Relaxed structures from a DFT study of an O vacancy in amorphous In-Ga-Zn oxide (In:Ga:Zn = 2:3:1)

They can include metastable forms and reference structures, such as a clean host or a free molecule. Learned potentials proposed many of the starting structures, and made any amorphous part.

A periodic cell (Ga36In24O101Zn12, charge +2), relaxed in r2SCAN:
173
Lattice="12.9229 0 0 0 12.9229 0 0 0 12.9229" pbc="T T T"
O 3.986 0.45 0.076
Zn 9.555 1.164 0.073
Zn 12.564 3.549 0.105
O 7.357 8.4 0.166
Ga 2.709 4.164 0.358
Zn 5.818 4.461 0.48
O 1.041 4.829 0.49
O 1.761 7.862 0.567
Zn 1.091 11.317 0.638
O 8.742 2.747 0.743
Ga 9.438 4.435 0.791
O 7.979 5.566 0.83
O 6.525 1.045 1.009
O 4.523 8.56 1.019
Ga 12.046 8.878 1.03
Zn 10.505 11.622 0.978
O 10.394 9.685 1.223
O 11.881 2.114 1.305
Ga 2.859 9.186 1.27
O 5.491 11.167 1.278
O 3.104 2.721 1.444
O 3.926 5.101 1.418
Zn 4.677 6.781 1.406
O 1.375 0.099 1.511
Ga 7.148 12.21 1.465
Ga 3.004 0.907 1.585
O 8.964 12.815 1.693
In 0.922 6.363 1.831
In 6.327 9.227 1.827
Ga 7.404 2.375 1.913
O 11.975 7.272 1.908
O 0.163 10.15 1.916
Ga 12.797 0.818 2.23
O 6.204 3.723 2.194
O 8.067 10.116 2.601
O 11.546 12.392 2.648
Zn 11.199 3.123 2.743
O 9.762 4.486 2.665
Zn 7.721 6.023 2.739
O 6.216 7.241 2.693
O 2.926 10.327 2.722
Ga 9.576 9.129 2.827
O 12.546 4.629 2.873
In 4.231 3.681 3.006
O 2.168 7.189 3.249
O 3.724 0.653 3.299
O 6.575 12.354 3.301
In 10.998 6.147 3.374
O 9.226 7.333 3.38
In 4.539 11.501 3.406
In 9.718 0.268 3.586
O 8.031 1.948 3.627
Ga 12.39 10.719 3.617
O 0.603 1.823 3.677
Ga 0.767 3.668 3.911
O 2.462 4.277 3.993
O 5.751 9.81 4.022
Zn 2.288 9.196 4.129
O 10.784 9.847 4.074
O 4.704 5.645 4.347
O 10.688 2.019 4.376
Zn 7.473 10.774 4.369
In 6.362 0.991 4.594
O 7.478 5.116 4.588
Ga 2.906 6.125 4.551
In 5.468 7.805 4.568
In 9.008 3.477 4.728
O 5.236 2.807 4.758
O 0.523 9.556 4.844
O 12.747 12.091 4.899
O 12.243 6.41 4.978
O 8.853 12.02 5.029
Ga 5.849 4.533 5.323
O 10.063 5.184 5.342
O 3.562 8.127 5.262
In 3.389 1.172 5.44
O 4.812 12.498 5.398
In 12.578 1.257 5.493
In 8.553 6.731 5.649
O 0.062 3.6 5.666
O 8.632 8.841 5.725
O 2.779 10.644 5.837
Ga 1.142 11.389 6.001
O 2.041 6.12 6.124
In 0.476 7.671 6.058
Ga 11.757 5.033 6.203
In 10.503 9.693 6.18
O 6.535 7.502 6.35
O 1.645 0.445 6.353
O 7.071 0.662 6.469
O 8.197 3.272 6.701
O 3.188 2.799 6.799
Ga 3.312 9.129 6.838
Ga 8.468 12.286 6.857
In 1.647 4.306 7
O 7.023 10.92 6.959
O 5.513 4.911 7.061
Ga 5.247 11.693 7.065
O 11.934 8.621 7.208
Ga 7.487 9.096 7.303
O 11.841 1.161 7.435
O 10.026 11.344 7.368
O 10.938 3.885 7.53
O 12.824 5.826 7.534
O 0.163 11.12 7.584
Ga 7.423 1.922 7.737
O 8.655 6.063 7.699
O 1.712 8.463 7.662
O 4.565 10.11 7.822
Ga 9.19 4.321 7.877
Ga 5.715 6.564 7.909
O 4.66 0.205 8.005
O 4.09 7.52 8.026
Zn 2.04 1.249 8.165
O 8.725 0.724 8.294
O 0.909 2.853 8.406
In 4.425 3.595 8.402
O 9.044 9.073 8.35
Ga 12.254 12.55 8.381
Ga 0.126 9.473 8.528
Ga 12.005 2.781 8.558
O 2.628 5.019 8.811
Ga 2.452 6.948 8.811
O 6.279 2.673 8.924
O 6.654 7.982 8.864
Ga 9.893 10.654 9.146
Ga 12.406 6.061 9.305
O 0.843 0.137 9.429
In 8.803 7.259 9.454
O 3.349 2.088 9.602
O 8.996 3.734 9.618
O 5.37 5.305 9.607
In 4.858 8.976 9.581
O 11.487 9.732 9.645
Ga 4.353 0.487 9.75
O 10.929 12.316 9.653
Ga 9.815 0.88 9.757
O 0.891 7.119 9.885
O 1.407 9.868 9.913
O 12.422 4.364 10.001
O 10.882 6.819 9.955
O 8.303 11.203 10.049
O 11.219 2.043 10.103
In 1.635 3.587 10.306
In 7.041 4.038 10.381
Ga 1.644 11.63 10.407
O 3.44 11.981 10.492
O 3.457 7.522 10.567
Zn 10.587 4.028 10.749
O 7.933 5.933 10.893
Ga 11.089 8.438 10.897
O 5.809 0.332 10.984
Ga 4.317 5.904 11.036
Ga 7.577 12.601 11.04
O 8.646 1.139 11.147
O 9.273 8.543 11.135
O 5.645 10.046 11.115
In 12.521 0.741 11.435
O 3.151 4.532 11.529
In 1.532 8.455 11.492
In 7.72 9.809 11.62
O 0.759 2.448 11.818
O 0.585 11.925 11.846
O 5.921 3.167 11.977
O 12.38 8.596 12.165
In 4.437 11.325 12.309
O 5.546 6.151 12.427
Ga 7.374 6.732 12.426
Ga 5.472 1.454 12.477
O 10.837 4.426 12.588
O 7.638 11.64 12.626
O 10.952 12.919 12.566
O 2.609 10.28 12.687

A periodic cell (Ga36In24O101Zn12, charge +2), relaxed in HSE06:
173
Lattice="12.9229 0 0 0 12.9229 0 0 0 12.9229" pbc="T T T"
O 4.054 0.454 0.065
Zn 9.539 1.115 0.062
Zn 12.575 3.602 0.093
O 7.346 8.368 0.153
Ga 2.706 4.199 0.337
O 1.052 4.911 0.413
Zn 5.781 4.47 0.525
O 1.643 7.999 0.599
Zn 1.099 11.314 0.623
O 8.806 2.712 0.813
Ga 9.432 4.422 0.826
O 6.644 0.961 0.887
O 7.956 5.537 0.881
Ga 12.062 8.884 1.027
Zn 10.581 11.623 1.018
O 4.463 8.395 1.111
O 10.402 9.681 1.237
O 5.516 11.106 1.232
O 11.968 2.164 1.321
Ga 2.888 9.219 1.256
O 2.906 2.69 1.353
O 4.008 4.944 1.433
Ga 7.198 12.127 1.423
O 1.38 0.064 1.545
Ga 2.979 0.894 1.504
O 8.989 12.759 1.706
In 0.921 6.386 1.796
In 6.273 9.143 1.796
Ga 7.423 2.276 1.894
Zn 4.361 6.716 1.943
O 12.002 7.286 1.926
O 0.104 10.22 1.887
Ga 12.811 0.825 2.239
O 6.14 3.52 2.17
O 8.012 10.088 2.569
O 9.842 4.498 2.68
O 2.962 10.418 2.683
O 11.555 12.439 2.705
Zn 11.276 3.151 2.763
Zn 7.721 6.109 2.758
O 6.186 7.268 2.812
Ga 9.562 9.153 2.82
In 4.2 3.318 2.925
O 12.656 4.679 2.915
O 2.517 6.903 2.992
O 3.783 0.864 3.229
O 6.547 12.41 3.231
In 4.585 11.581 3.314
In 11.013 6.17 3.374
O 9.252 7.352 3.35
In 9.733 0.27 3.587
O 8.057 1.929 3.631
O 0.571 1.818 3.705
Ga 12.42 10.665 3.655
Ga 0.823 3.646 3.939
O 2.578 4.074 4.045
O 5.705 9.861 4.025
O 10.727 9.937 4.089
Zn 2.367 9.463 4.218
Zn 7.431 10.797 4.308
O 10.693 2.023 4.377
O 4.743 5.713 4.418
Ga 2.935 5.944 4.486
In 6.462 0.951 4.645
O 7.481 5.093 4.573
O 0.511 9.307 4.585
In 9.014 3.481 4.705
In 5.42 7.879 4.654
O 5.27 2.75 4.804
O 12.81 12.05 4.927
O 12.13 6.46 5.035
O 8.691 12.149 5.016
Ga 5.835 4.52 5.295
O 3.496 8.21 5.262
O 4.777 12.509 5.343
O 10.031 5.16 5.383
In 3.496 1.281 5.493
In 12.536 1.278 5.485
O 0.069 3.623 5.673
In 8.527 6.684 5.676
O 8.627 8.778 5.724
O 2.672 10.645 5.898
O 1.949 6.085 5.956
In 0.491 7.692 5.996
Ga 1.208 11.634 6.133
Ga 11.749 5.044 6.217
In 10.467 9.646 6.174
O 1.695 0.558 6.345
O 6.523 7.518 6.38
O 6.941 0.619 6.585
O 8.224 3.222 6.688
O 3.201 2.874 6.836
Ga 3.272 9.114 6.881
Ga 8.402 12.265 6.88
In 1.632 4.351 7.022
O 6.976 10.891 6.969
Ga 5.207 11.701 7.037
O 5.546 4.906 7.052
O 11.985 8.695 7.143
Ga 7.48 9.074 7.301
O 9.951 11.304 7.319
O 11.877 1.18 7.437
O 12.842 5.83 7.544
O 10.947 3.901 7.553
O 0.196 11.188 7.63
O 8.624 6.033 7.718
O 1.686 8.427 7.685
Ga 7.424 1.931 7.761
O 4.516 10.127 7.829
Ga 9.186 4.297 7.867
Ga 5.702 6.557 7.915
O 4.496 0.184 7.953
O 4.075 7.522 8.023
Zn 2.07 1.309 8.191
O 8.727 0.723 8.282
O 9.039 9.032 8.33
O 0.919 2.893 8.426
In 4.441 3.636 8.411
Ga 12.269 12.599 8.433
Ga 0.127 9.504 8.505
Ga 12.018 2.81 8.583
O 2.619 5.061 8.798
O 6.278 2.692 8.932
Ga 2.45 6.974 8.873
O 6.639 7.976 8.878
Ga 9.875 10.633 9.107
Ga 12.411 6.067 9.31
O 0.864 0.178 9.445
In 8.792 7.237 9.46
O 3.382 2.122 9.61
O 8.978 3.722 9.613
O 5.361 5.322 9.589
In 4.865 8.979 9.566
O 11.475 9.721 9.601
O 10.899 12.294 9.614
Ga 4.354 0.506 9.721
Ga 9.822 0.874 9.742
O 10.88 6.83 9.929
O 0.887 7.109 9.939
O 1.39 9.889 9.918
O 12.401 4.37 10.003
O 8.284 11.163 10.008
O 11.231 2.02 10.096
In 1.643 3.624 10.308
In 7.03 4.065 10.39
Ga 1.657 11.653 10.398
O 3.448 12.012 10.487
O 3.458 7.544 10.564
Zn 10.561 4.048 10.752
O 5.833 0.323 10.922
O 7.956 5.922 10.914
Ga 11.075 8.446 10.87
Ga 4.332 5.929 11.047
Ga 7.589 12.554 11.009
O 8.667 1.079 11.144
O 9.265 8.548 11.101
O 5.64 10.036 11.104
In 12.551 0.784 11.478
O 3.149 4.56 11.508
In 1.491 8.483 11.498
In 7.707 9.767 11.603
O 0.758 2.49 11.797
O 0.623 11.971 11.841
O 5.967 3.165 11.986
O 12.342 8.626 12.149
In 4.458 11.342 12.273
Ga 5.543 1.444 12.427
O 5.563 6.094 12.386
Ga 7.329 6.684 12.451
O 11.016 0.02 12.611
O 10.809 4.43 12.595
O 7.674 11.587 12.585
O 2.655 10.304 12.68

A periodic cell (Ga36In24O101Zn12, charge +2), relaxed in r2SCAN:
173
Lattice="12.9229 0 0 0 12.9229 0 0 0 12.9229" pbc="T T T"
Ga 2.927 3.975 0.204
O 7.568 8.412 0.166
O 3.674 2.235 0.429
O 1.983 7.665 0.428
Zn 5.957 4.604 0.517
O 6.478 10.993 0.453
O 8.715 2.704 0.626
O 1.243 4.402 0.709
Ga 9.477 4.381 0.693
O 8.009 5.533 0.717
Zn 1.18 11.335 0.676
Zn 10.492 11.59 0.883
Ga 12.021 8.85 1.024
O 6.329 1.226 1.096
O 11.806 2.074 1.148
O 4.646 8.604 1.061
Ga 2.924 9.107 1.175
O 10.363 9.643 1.279
O 4.137 12.285 1.334
O 4.032 4.893 1.393
Zn 4.6 6.749 1.446
O 1.406 0.169 1.487
Ga 6.88 12.409 1.535
O 8.732 12.727 1.497
Ga 3.11 0.841 1.659
In 1.024 6.213 1.678
Ga 7.418 2.485 1.879
O 12.119 7.219 1.855
In 6.478 9.202 1.858
O 0.12 10.155 1.865
Ga 12.742 0.81 2.093
O 6.35 3.901 2.264
O 11.404 12.463 2.475
Zn 11.228 3.095 2.643
O 9.758 4.445 2.571
O 6.257 7.161 2.635
Zn 7.729 5.882 2.7
O 2.777 10.164 2.668
O 12.546 4.633 2.844
Ga 9.609 9.087 2.945
O 8.082 10.038 2.911
In 4.366 3.579 3.084
O 2.381 7.025 3.052
O 3.537 1.622 3.286
In 11.048 6.107 3.3
O 9.273 7.25 3.328
O 6.249 12.243 3.252
In 9.634 0.273 3.383
O 0.428 1.865 3.533
O 7.998 1.896 3.53
Ga 12.464 10.501 3.624
In 4.232 11.321 3.611
Ga 0.773 3.652 3.87
O 2.475 4.233 3.852
O 5.624 9.739 3.904
Zn 2.205 8.891 3.972
O 10.787 9.883 4.141
O 10.636 1.979 4.266
O 4.743 5.567 4.372
Ga 2.928 5.989 4.482
In 5.466 7.717 4.501
Zn 7.286 10.787 4.514
In 6.427 0.867 4.636
O 7.526 5.066 4.592
In 8.985 3.37 4.698
O 0.483 9.239 4.7
O 12.846 12.006 4.653
O 5.438 2.797 4.846
O 12.092 6.427 5.033
O 8.447 12.563 4.958
O 3.575 8.113 5.203
In 12.461 1.202 5.316
O 10.063 5.009 5.33
O 4.557 12.657 5.277
Ga 5.927 4.51 5.394
In 3.373 1.471 5.51
O 2.75 10.675 5.512
O 0.067 3.572 5.626
In 8.644 6.609 5.601
O 8.894 8.631 5.786
Ga 1.226 11.575 5.887
O 2 6.072 6.005
O 1.502 0.585 6.091
In 0.501 7.577 6.068
Ga 11.739 4.958 6.182
O 6.617 7.524 6.236
In 10.675 9.57 6.283
O 7.307 10.835 6.594
O 6.416 0.63 6.68
O 3.291 3.14 6.716
O 8.185 3.144 6.697
Ga 3.373 9.28 6.652
Ga 8.659 12.188 6.774
In 1.586 4.316 7.043
O 10.383 11.514 6.952
O 5.647 4.99 7.11
Ga 7.63 9.087 7.157
Ga 5.028 12.225 7.248
O 11.78 1.023 7.287
O 12.059 8.51 7.326
O 0.252 11.087 7.419
O 10.952 3.804 7.547
O 12.819 5.752 7.525
O 1.851 8.534 7.552
O 4.584 10.37 7.621
Ga 7.259 1.861 7.716
O 8.732 6.04 7.698
Ga 9.188 4.253 7.848
Ga 5.816 6.676 7.849
O 3.538 0.334 7.861
O 4.213 7.664 7.948
O 8.62 0.626 8.121
Zn 1.669 0.905 8.072
Ga 11.866 12.253 8.101
O 9.183 9.285 8.287
Ga 11.967 2.534 8.412
O 0.885 2.718 8.385
In 4.428 3.751 8.441
Ga 0.3 9.467 8.495
Ga 2.539 7.061 8.748
O 6.788 8.137 8.725
O 2.616 5.137 8.76
O 6.289 2.77 8.943
O 5.72 12.694 9.033
Ga 12.454 6.103 9.299
In 8.901 7.39 9.368
In 4.9 9.168 9.358
O 0.466 12.9 9.381
O 10.621 12.189 9.525
O 9.023 3.801 9.632
O 5.411 5.462 9.604
O 11.679 9.829 9.63
Ga 9.792 10.49 9.613
Ga 4.116 0.603 9.677
Ga 9.617 0.806 9.708
O 0.875 7.312 9.73
O 3.504 2.374 9.819
O 1.56 9.936 9.857
O 11.075 1.957 9.976
O 10.915 6.916 9.96
O 12.539 4.458 10.089
In 1.653 3.544 10.261
In 7.084 4.204 10.307
O 8.085 11.288 10.32
Ga 1.468 11.668 10.441
Ga 6.958 12.777 10.364
O 3.477 7.617 10.452
Zn 10.694 3.998 10.662
O 3.177 12.296 10.71
O 7.964 6.159 10.801
O 8.263 1.066 10.916
Ga 11.265 8.518 10.852
O 9.448 9.078 10.946
Ga 4.327 6.035 11.019
O 5.494 10.082 11.044
In 12.357 0.671 11.351
In 1.632 8.493 11.431
O 5.481 0.322 11.504
O 3.084 4.726 11.467
O 0.668 2.332 11.66
In 7.511 9.947 11.759
O 0.42 11.873 11.922
O 6.078 3.393 11.962
O 12.481 8.582 12.186
In 4.386 11.409 12.305
O 10.664 12.836 12.334
O 5.532 6.285 12.441
Ga 7.377 6.772 12.397
Ga 5.353 1.819 12.535
O 10.894 4.418 12.518
O 2.584 10.215 12.631
Zn 9.224 1.044 12.758
Zn 12.606 3.464 12.919

A periodic cell (Ga36In24O101Zn12, charge +2), relaxed in HSE06:
173
Lattice="12.9229 0 0 0 12.9229 0 0 0 12.9229" pbc="T T T"
O 7.55 8.407 0.149
Ga 2.927 3.983 0.196
O 3.673 2.241 0.413
O 1.978 7.699 0.427
Zn 5.969 4.595 0.508
O 6.482 10.983 0.464
O 8.727 2.7 0.664
O 1.249 4.44 0.692
Ga 9.479 4.378 0.701
O 8.008 5.53 0.713
Zn 1.183 11.356 0.679
Zn 10.509 11.621 0.903
Ga 12.032 8.863 1.023
O 6.332 1.221 1.094
O 4.654 8.595 1.077
O 11.833 2.128 1.174
Ga 2.944 9.126 1.165
O 10.38 9.658 1.287
O 4.134 12.296 1.303
O 4.036 4.885 1.385
O 1.402 0.193 1.496
Zn 4.606 6.742 1.461
Ga 6.866 12.404 1.541
O 8.716 12.733 1.51
Ga 3.113 0.845 1.64
In 1.04 6.237 1.664
Ga 7.413 2.476 1.889
O 12.145 7.233 1.857
In 6.483 9.193 1.856
O 0.117 10.172 1.87
Ga 12.741 0.842 2.095
O 6.334 3.878 2.254
O 11.388 12.526 2.486
O 9.786 4.481 2.568
O 6.267 7.166 2.648
Zn 11.243 3.128 2.674
Zn 7.776 5.923 2.701
O 2.805 10.163 2.673
O 12.576 4.667 2.879
Ga 9.625 9.09 2.941
O 8.083 10.01 2.916
O 2.417 7.002 3.032
In 4.371 3.582 3.069
O 3.533 1.639 3.261
In 11.075 6.132 3.298
O 9.301 7.254 3.312
O 6.232 12.248 3.262
In 9.618 0.301 3.38
O 7.981 1.903 3.548
O 0.417 1.879 3.556
Ga 12.501 10.449 3.648
In 4.237 11.303 3.644
Ga 0.778 3.664 3.901
O 2.491 4.208 3.868
O 5.627 9.735 3.902
Zn 2.248 8.866 3.962
O 10.812 9.852 4.148
O 10.627 1.983 4.274
O 4.746 5.57 4.363
Ga 2.934 5.971 4.469
In 5.478 7.718 4.504
Zn 7.291 10.787 4.505
In 6.409 0.868 4.641
O 7.53 5.058 4.595
In 8.976 3.354 4.721
O 0.514 9.167 4.669
O 12.867 11.971 4.656
O 5.426 2.8 4.839
O 8.451 12.573 4.954
O 12.003 6.459 5.085
O 3.598 8.102 5.216
In 12.454 1.162 5.294
O 4.516 12.681 5.269
Ga 5.921 4.513 5.382
O 10.041 4.971 5.373
In 3.349 1.504 5.456
O 2.75 10.661 5.523
O 0.063 3.593 5.643
In 8.652 6.568 5.629
O 8.926 8.569 5.812
Ga 1.25 11.591 5.902
O 1.955 6.058 5.956
O 1.506 0.594 6.07
In 0.489 7.563 6.071
Ga 11.727 4.957 6.203
O 6.624 7.513 6.229
In 10.674 9.547 6.28
O 7.359 10.798 6.565
O 6.382 0.619 6.672
O 3.262 3.12 6.723
O 8.187 3.114 6.708
Ga 3.375 9.27 6.661
Ga 8.68 12.166 6.757
O 10.396 11.487 6.938
In 1.579 4.328 7.048
O 5.62 4.997 7.093
Ga 7.648 9.06 7.152
O 11.789 0.995 7.261
O 12.08 8.534 7.316
Ga 4.982 12.245 7.255
O 0.277 11.095 7.428
O 12.816 5.752 7.539
O 10.952 3.805 7.579
O 1.857 8.522 7.557
O 4.59 10.377 7.619
Ga 7.241 1.834 7.713
O 8.717 6.018 7.717
Ga 5.809 6.676 7.838
O 3.499 0.303 7.891
Ga 9.18 4.232 7.856
O 4.219 7.676 7.961
O 8.606 0.601 8.106
Zn 1.655 0.928 8.059
Ga 11.866 12.231 8.101
O 9.176 9.262 8.304
Ga 11.956 2.498 8.383
O 0.863 2.731 8.387
In 4.418 3.753 8.426
Ga 0.309 9.471 8.497
O 2.615 5.15 8.741
O 6.784 8.13 8.711
Ga 2.542 7.073 8.766
O 6.284 2.788 8.914
O 5.709 12.73 9.032
Ga 12.465 6.113 9.313
In 4.924 9.173 9.345
In 8.905 7.376 9.373
O 0.451 12.904 9.381
O 10.598 12.168 9.502
O 9.009 3.802 9.641
O 5.404 5.452 9.597
O 11.676 9.825 9.623
Ga 9.781 10.472 9.618
Ga 4.097 0.612 9.678
Ga 9.609 0.787 9.693
O 0.88 7.326 9.741
O 3.49 2.384 9.794
O 11.067 1.938 9.947
O 1.55 9.945 9.869
O 10.918 6.927 9.954
O 12.562 4.492 10.131
In 1.642 3.546 10.257
In 7.072 4.204 10.292
O 8.066 11.275 10.329
Ga 1.464 11.68 10.44
Ga 6.946 12.766 10.364
O 3.479 7.612 10.457
Zn 10.704 3.997 10.645
O 3.168 12.312 10.718
O 7.944 6.164 10.791
O 8.265 1.042 10.904
Ga 11.264 8.524 10.851
Ga 4.326 6.028 11.013
O 9.449 9.08 10.953
O 5.484 10.09 11.034
In 12.36 0.682 11.344
In 1.63 8.505 11.432
O 5.484 0.32 11.511
O 3.086 4.715 11.455
O 0.652 2.342 11.647
In 7.492 9.946 11.763
O 0.428 11.899 11.922
O 6.099 3.377 11.955
O 12.478 8.592 12.184
In 4.378 11.424 12.291
O 10.681 12.87 12.344
O 5.529 6.274 12.436
Ga 7.37 6.762 12.392
Ga 5.357 1.817 12.539
O 10.873 4.413 12.506
O 2.592 10.23 12.633
Zn 9.207 1.044 12.751
Zn 12.608 3.493 12.909

A periodic cell (Ga36In24O101Zn12, charge +2), relaxed in r2SCAN:
173
Lattice="12.9229 0 0 0 12.9229 0 0 0 12.9229" pbc="T T T"
Zn 12.571 3.514 0.127
Ga 2.908 3.981 0.17
O 3.636 2.267 0.376
O 1.823 7.705 0.394
Zn 5.984 4.606 0.539
Zn 9.925 1.22 0.551
Zn 1.119 11.325 0.593
Ga 9.39 4.349 0.71
O 7.959 5.535 0.67
Ga 7.159 12.401 0.747
O 8.673 2.64 0.769
O 1.262 4.352 0.83
O 6.004 10.972 0.882
O 6.335 1.131 1.009
O 4.599 8.461 1.019
Ga 12.052 8.772 1.004
Ga 2.896 9.036 1.137
O 3.91 12.484 1.072
O 11.649 2.011 1.251
O 1.243 0.221 1.366
O 4.075 4.803 1.364
O 10.336 9.294 1.399
Zn 10.015 11.125 1.528
O 8.837 12.68 1.532
Ga 2.903 0.963 1.564
In 1.08 6.213 1.681
Zn 4.455 6.683 1.656
In 6.546 9.02 1.691
O 12.168 7.134 1.837
O 0.086 10.152 1.818
Ga 7.358 2.315 1.993
Ga 12.64 0.716 2.172
O 6.368 3.805 2.293
O 2.884 10.27 2.518
O 11.279 12.421 2.501
O 9.71 4.443 2.557
O 6.298 7.044 2.606
Zn 7.708 5.676 2.735
O 8.185 9.974 2.69
In 4.673 11.348 2.668
Zn 11.13 3.093 2.788
O 12.508 4.539 2.853
O 2.664 6.895 2.864
In 4.37 3.542 3.053
O 3.48 1.601 3.217
Ga 9.55 8.876 3.167
In 11.047 6.039 3.256
O 9.218 7.054 3.346
O 6.262 12.372 3.436
In 9.579 0.268 3.524
O 0.393 1.821 3.532
O 5.649 9.653 3.634
Ga 12.57 10.368 3.637
O 7.966 1.797 3.695
Ga 0.766 3.618 3.878
O 2.489 4.148 3.924
Zn 2.545 9.382 4.135
O 10.902 9.71 4.149
O 4.759 5.533 4.331
Zn 7.216 10.737 4.268
O 10.613 1.94 4.37
Ga 2.957 5.979 4.428
In 5.504 7.725 4.44
O 0.7 9.103 4.498
O 0.005 11.938 4.617
O 7.507 4.907 4.682
O 8.741 11.935 4.803
In 6.392 0.818 4.93
O 5.362 2.75 4.899
In 8.932 3.239 4.959
O 12.029 6.436 5.014
O 3.631 8.141 5.199
In 12.47 1.157 5.325
O 10.07 4.921 5.288
In 3.313 1.579 5.37
Ga 5.86 4.476 5.416
O 8.804 8.584 5.473
O 0.036 3.564 5.626
In 8.65 6.517 5.57
O 2.758 10.688 5.753
O 4.68 0.097 5.896
O 1.971 6.066 5.905
In 0.52 7.594 5.943
Ga 1.26 11.66 5.972
O 1.514 0.647 6.098
Ga 11.716 4.98 6.18
O 6.589 7.417 6.215
In 10.545 9.471 6.243
O 7.072 10.608 6.408
Ga 8.425 11.874 6.613
O 7.514 0.556 6.725
O 3.157 3.034 6.82
Ga 3.375 9.168 6.76
O 8.259 3.058 6.966
In 1.542 4.357 7.023
Ga 7.526 8.947 7.021
O 5.503 4.973 7.097
O 11.68 0.967 7.238
O 12.086 8.549 7.17
O 10.065 11.289 7.228
O 0.168 11.163 7.403
O 12.811 5.788 7.516
O 1.792 8.481 7.543
Ga 4.579 12.07 7.476
O 10.948 3.876 7.581
O 8.715 6.01 7.665
O 4.503 10.248 7.791
Ga 5.743 6.624 7.869
O 4.143 7.609 7.941
Ga 9.201 4.273 7.993
O 9.152 8.972 8.013
Zn 1.718 1.147 8.095
Ga 7.37 1.779 8.089
Ga 11.883 2.493 8.311
Ga 11.91 12.316 8.258
O 3.109 12.827 8.306
O 0.768 2.813 8.391
Ga 0.274 9.499 8.39
In 4.349 3.761 8.461
O 6.714 8.066 8.717
O 2.555 5.156 8.75
Ga 2.484 7.065 8.772
O 5.631 12.913 8.827
O 6.202 2.878 8.931
Ga 9.693 10.524 9.109
Ga 12.423 6.173 9.289
In 8.873 7.349 9.336
O 0.417 0.09 9.407
O 11.619 9.888 9.413
In 4.914 9.053 9.454
O 7.875 11.063 9.474
O 10.545 12.226 9.487
O 5.336 5.494 9.602
O 8.119 1.045 9.663
O 0.863 7.345 9.749
Ga 4.029 0.635 9.833
O 3.34 2.391 9.758
O 9.022 3.89 9.774
O 1.495 9.987 9.798
O 11.147 2.08 9.94
O 10.904 7.014 9.92
O 12.566 4.629 10.234
Ga 6.918 12.569 10.181
Ga 9.809 0.776 10.267
In 1.575 3.677 10.259
In 7.023 4.259 10.32
Ga 1.426 11.709 10.388
O 3.466 7.665 10.473
Zn 10.76 4.01 10.695
Ga 11.213 8.683 10.735
O 9.411 9.181 10.684
O 7.916 6.185 10.766
O 3.019 12.419 10.935
O 5.53 10.259 10.964
Ga 4.308 6.078 11.058
O 5.375 0.447 11.307
In 12.536 0.827 11.337
In 1.545 8.56 11.399
In 7.625 10.049 11.401
O 3.025 4.804 11.474
O 0.737 2.479 11.785
O 10.535 0.47 11.913
O 0.305 11.881 11.863
O 7.71 12.09 11.915
O 6.082 3.39 11.976
O 12.388 8.7 12.113
In 4.311 11.405 12.243
O 5.532 6.262 12.428
Ga 7.333 6.806 12.353
Ga 5.321 1.817 12.503
O 10.849 4.323 12.588
O 2.544 10.173 12.599
O 7.527 8.53 12.814
